Tetragonal TlCuZrN2 from first principles

This crystal was derived from TlCuTiN2 (P-4m2; itself a randomly generated crystal) by replacing Ti by Zr.

Method
Structure relaxed by PBEsol in the program VASP. Also run on that structure: the hybrid HSE06 (our DFT code). Relaxed separately: the machine-learned potential PET-OMat-S and r2SCAN (our DFT code).

Computing times, on virtual CPUs of a shared Intel Xeon (Granite Rapids) server
Method | k-points | One run
PBEsol (VASP) | 11×11×6 | not given
r2SCAN (our DFT code) | 11×11×6 | 93 s on 1 CPU
HSE06 (our DFT code) | 6×6×4 | 3.7 min on 1 CPU
PET-OMat-S | n/a | under 1 s on 1 CPU
One run is the wall time to compute the 5-atom cell from scratch, at fixed geometry with those k-points, plus any analysis of its bands, orbitals and charges, which differs between methods.

Spin-orbit coupling is left out of the properties listed below, though the crystal holds Tl.

Structure
data_TlCuZrN2
_symmetry_space_group_name_H-M 'P-4m2'
_symmetry_Int_Tables_number 115
_cell_length_a 3.801
_cell_length_b 3.801
_cell_length_c 6.101
_cell_angle_alpha 90
_cell_angle_beta 90
_cell_angle_gamma 90
loop_
_atom_site_label
_atom_site_fract_x
_atom_site_fract_y
_atom_site_fract_z
N1 0 0.5 0.1496
Zr1 0.5 0.5 0
Cu1 0 0 0
Tl1 0 0 0.5

Properties
Property | Method and value
Band gap (eV) | PBEsol gives 0.00, HSE06 gives 0.19, r2SCAN gives 0.00
Formation energy (eV/atom) | PBEsol gives −0.354, PET-OMat-S gives −0.354, r2SCAN gives −0.379
Volume per atom (Å³) | PBEsol gives 17.63, PET-OMat-S gives 18.62, r2SCAN gives 18.11

It has no band gap in PBEsol. Local-orbital BLYP in the program SIESTA disagrees on the formation energy, giving −0.505 eV/atom.

Stability
At 0 K, PET-OMat-S finds it unstable against strain.